Relaxed structures: Pm-3m RbAu(110) on F-43m GaAs(110)

1 cell of RbAu(110) on 1 of GaAs(110), with [001] along [1-10]; the film is strained by −1.3% and −1.3% in the plane and +0.8% along its normal. The learned potential PET-MAD placed the film on the substrate, for up to three pairs of terminations. DFT then relaxed up to 6 Å on each side of the interface, with the rest of the substrate held and the rest of the film rigid, and the same atoms of each slab alone.

The interface (12 As, 8 Au, 12 Ga and 8 Rb atoms), relaxed in r2SCAN+rVV10:
40
Lattice="3.9949 0 0 0 5.6497 0 0 0 60.48" pbc="T T F"
As 3.987 1.229 7.706
Ga 1.99 2.421 8.375
Ga 3.994 0.015 9.859
As 1.995 4.246 9.959
As 3.994 1.387 11.925
Ga 1.997 2.811 11.957
Ga 0 0 13.938
As 1.998 4.237 13.938
As 0 1.412 15.936
Ga 1.998 2.825 15.936
Ga 0 0 17.933
As 1.998 4.237 17.933
As 0 1.412 19.931
Ga 1.998 2.825 19.931
Ga 0 0 21.928
As 1.998 4.237 21.928
As 0 1.412 23.926
Ga 1.998 2.825 23.926
Ga 3.993 0.002 25.927
As 1.995 4.24 25.912
As 0 1.432 27.935
Ga 2.001 2.844 27.912
Ga 3.972 5.449 29.741
As 1.966 4.085 30.004
Au 0.882 0.488 32.114
Rb 3.239 3.252 32.802
Rb 3.164 0.469 35.398
Au 1.192 3.296 35.625
Au 1.187 0.486 38.364
Rb 3.184 3.311 38.364
Rb 3.184 0.486 41.249
Au 1.187 3.311 41.249
Au 1.187 0.486 44.135
Rb 3.184 3.311 44.135
Rb 3.184 0.486 47.02
Au 1.187 3.311 47.02
Rb 3.181 3.314 49.835
Au 1.184 0.491 49.923
Au 1.179 3.323 52.604
Rb 3.18 0.495 52.795

The strained slab of Pm-3m RbAu(110) alone (8 Au and 8 Rb atoms), relaxed in r2SCAN+rVV10:
16
Lattice="3.9949 0 0 0 5.6497 0 0 0 33.6" pbc="T T F"
Rb 3.184 3.323 6.697
Au 1.182 0.501 6.886
Au 1.187 3.315 9.569
Rb 3.185 0.49 9.655
Au 1.19 0.488 12.472
Rb 3.188 3.313 12.472
Rb 3.188 0.488 15.357
Au 1.19 3.313 15.357
Au 1.19 0.488 18.242
Rb 3.188 3.313 18.242
Rb 3.188 0.488 21.128
Au 1.19 3.313 21.128
Rb 3.184 3.317 23.943
Au 1.188 0.494 24.031
Au 1.182 3.325 26.712
Rb 3.184 0.497 26.903
